Relaxed surfaces of PdSn4S4Pt3 (Pca21)

Miller indices refer to the conventional cell with roughly a = 6.1 Å, b = 24.6 Å, c = 6.1 Å. A slab's termination, or an adsorbate's site, needn't be the most stable one. Unless it was free, the lattice is the bulk crystal's, which may come from another functional.

A (010) slab (4 Pd, 12 Pt, 16 S and 16 Sn atoms), relaxed in r2SCAN+rVV10:
48
Lattice="6.1191 0 0 0 6.1444 0 0 0 37.2888" pbc="T T F"
S 5.209 0.776 7.186
S 2.149 2.296 7.186
Pd 3.02 0.13 7.877
Pd 6.079 2.942 7.877
Sn 3.681 3.784 8.499
Sn 0.621 5.433 8.499
Sn 3.81 0.73 10.271
Sn 0.751 2.342 10.271
Pt 3.094 3.149 11.021
Pt 0.034 6.067 11.021
S 5.391 3.821 11.688
S 2.332 5.396 11.688
S 5.378 0.742 13.292
S 2.318 2.331 13.292
Pt 3.061 0.046 13.94
Pt 0.002 3.026 13.94
Sn 3.754 3.789 14.749
Sn 0.695 5.428 14.749
Sn 3.754 0.718 16.389
Sn 0.694 2.354 16.389
Pt 3.061 3.12 17.198
Pt 0.001 6.096 17.198
S 5.376 3.808 17.859
S 2.316 5.408 17.859
S 5.376 0.736 19.43
S 2.316 2.336 19.43
Pt 3.061 0.048 20.091
Pt 0.001 3.024 20.091
Sn 3.754 3.79 20.9
Sn 0.694 5.427 20.9
Sn 3.754 0.717 22.54
Sn 0.695 2.355 22.54
Pt 3.061 3.118 23.348
Pt 0.002 6.098 23.348
S 5.378 3.814 23.997
S 2.318 5.403 23.997
S 5.391 0.748 25.6
S 2.332 2.324 25.6
Pt 3.094 0.077 26.267
Pt 0.034 2.995 26.267
Sn 3.81 3.802 27.018
Sn 0.751 5.414 27.018
Sn 3.681 0.711 28.79
Sn 0.621 2.361 28.79
Pd 3.02 3.202 29.412
Pd 6.079 6.014 29.412
S 5.209 3.848 30.103
S 2.149 5.368 30.103

A (010) slab with CO added as an adsorbate (1 C, 1 O, 4 Pd, 12 Pt, 16 S and 16 Sn atoms), relaxed in r2SCAN+rVV10 with the first 24 atoms held:
50
Lattice="6.1191 0 0 0 6.1444 0 0 0 37.2888" pbc="T T F"
S 5.209 0.776 5.936
S 2.149 2.296 5.936
Pd 3.02 0.13 6.627
Pd 6.079 2.942 6.627
Sn 3.681 3.784 7.249
Sn 0.621 5.433 7.249
Sn 3.81 0.73 9.021
Sn 0.751 2.342 9.021
Pt 3.094 3.149 9.771
Pt 0.034 6.067 9.771
S 5.391 3.821 10.438
S 2.332 5.396 10.438
S 5.378 0.742 12.042
S 2.318 2.331 12.042
Pt 3.061 0.046 12.69
Pt 0.002 3.026 12.69
Sn 3.754 3.789 13.499
Sn 0.695 5.428 13.499
Sn 3.754 0.718 15.139
Sn 0.694 2.354 15.139
Pt 3.061 3.12 15.948
Pt 0.001 6.096 15.948
S 5.376 3.808 16.609
S 2.316 5.408 16.609
S 5.379 0.736 18.18
S 2.319 2.338 18.182
Pt 3.064 0.05 18.841
Pt 0.005 3.024 18.84
Sn 3.759 3.793 19.648
Sn 0.698 5.427 19.649
Sn 3.76 0.719 21.289
Sn 0.703 2.355 21.286
Pt 3.069 3.124 22.097
Pt 0.008 6.101 22.094
S 5.391 3.818 22.745
S 2.321 5.411 22.754
S 5.392 0.748 24.332
S 2.326 2.324 24.34
Pt 3.074 0.066 25.002
Pt 0.045 3.019 24.999
Sn 3.811 3.809 25.721
Sn 0.708 5.455 25.841
Sn 3.679 0.728 27.499
Sn 0.682 2.422 27.496
Pd 3.078 3.224 28.139
Pd 6.111 6.12 28.312
S 5.268 3.839 28.831
S 2.28 5.386 28.918
C 5.693 0.639 30.145
O 5.484 0.935 31.217

A (010) slab (4 Pd, 12 Pt, 16 S and 16 Sn atoms), relaxed in HSE06+D4 with the first 24 atoms held:
48
Lattice="6.1191 0 0 0 6.1444 0 0 0 37.2888" pbc="T T F"
S 5.209 0.776 5.936
S 2.149 2.296 5.936
Pd 3.02 0.13 6.627
Pd 6.079 2.942 6.627
Sn 3.681 3.784 7.249
Sn 0.621 5.433 7.249
Sn 3.81 0.73 9.021
Sn 0.751 2.342 9.021
Pt 3.094 3.149 9.771
Pt 0.034 6.067 9.771
S 5.391 3.821 10.438
S 2.332 5.396 10.438
S 5.378 0.742 12.042
S 2.318 2.331 12.042
Pt 3.061 0.046 12.69
Pt 0.002 3.026 12.69
Sn 3.754 3.789 13.499
Sn 0.695 5.428 13.499
Sn 3.754 0.718 15.139
Sn 0.694 2.354 15.139
Pt 3.061 3.12 15.948
Pt 0.001 6.096 15.948
S 5.376 3.808 16.609
S 2.316 5.408 16.609
S 5.384 0.736 18.153
S 2.325 2.336 18.153
Pt 3.074 0.057 18.785
Pt 0.014 3.015 18.785
Sn 3.77 3.799 19.587
Sn 0.711 5.417 19.587
Sn 3.775 0.729 21.214
Sn 0.715 2.343 21.214
Pt 3.074 3.124 22.021
Pt 0.014 6.093 22.021
S 5.386 3.817 22.619
S 2.326 5.4 22.619
S 5.402 0.746 24.238
S 2.342 2.326 24.238
Pt 3.099 0.089 24.845
Pt 0.039 2.983 24.845
Sn 3.838 3.827 25.608
Sn 0.778 5.389 25.608
Sn 3.616 0.738 27.353
Sn 0.556 2.335 27.353
Pd 2.928 3.2 27.965
Pd 5.988 6.017 27.965
S 5.106 3.865 28.56
S 2.047 5.351 28.56

A (010) slab with CO added as an adsorbate (1 C, 1 O, 4 Pd, 12 Pt, 16 S and 16 Sn atoms), relaxed in HSE06+D4 with the first 24 atoms held:
50
Lattice="6.1191 0 0 0 6.1444 0 0 0 37.2888" pbc="T T F"
S 5.209 0.776 5.936
S 2.149 2.296 5.936
Pd 3.02 0.13 6.627
Pd 6.079 2.942 6.627
Sn 3.681 3.784 7.249
Sn 0.621 5.433 7.249
Sn 3.81 0.73 9.021
Sn 0.751 2.342 9.021
Pt 3.094 3.149 9.771
Pt 0.034 6.067 9.771
S 5.391 3.821 10.438
S 2.332 5.396 10.438
S 5.378 0.742 12.042
S 2.318 2.331 12.042
Pt 3.061 0.046 12.69
Pt 0.002 3.026 12.69
Sn 3.754 3.789 13.499
Sn 0.695 5.428 13.499
Sn 3.754 0.718 15.139
Sn 0.694 2.354 15.139
Pt 3.061 3.12 15.948
Pt 0.001 6.096 15.948
S 5.376 3.808 16.609
S 2.316 5.408 16.609
S 2.327 2.336 18.15
S 5.386 0.736 18.152
Pt 3.076 0.056 18.782
Pt 0.015 3.016 18.783
Sn 3.772 3.799 19.584
Sn 0.714 5.416 19.585
Sn 3.779 0.729 21.208
Sn 0.716 2.344 21.213
Pt 3.077 3.121 22.012
Pt 0.018 6.09 22.019
S 5.385 3.81 22.632
S 2.336 5.396 22.62
S 5.39 0.752 24.224
S 2.334 2.324 24.208
Pt 3.108 0.063 24.829
Pt 0.017 3.004 24.837
Sn 0.77 5.396 25.558
Sn 3.776 3.776 25.678
Sn 3.718 0.672 27.312
Sn 0.598 2.341 27.317
Pd 6.099 6.002 27.955
Pd 3.024 3.11 28.119
S 2.166 5.372 28.581
S 5.3 3.841 28.688
C 2.594 2.447 29.953
O 2.376 2.147 31.015
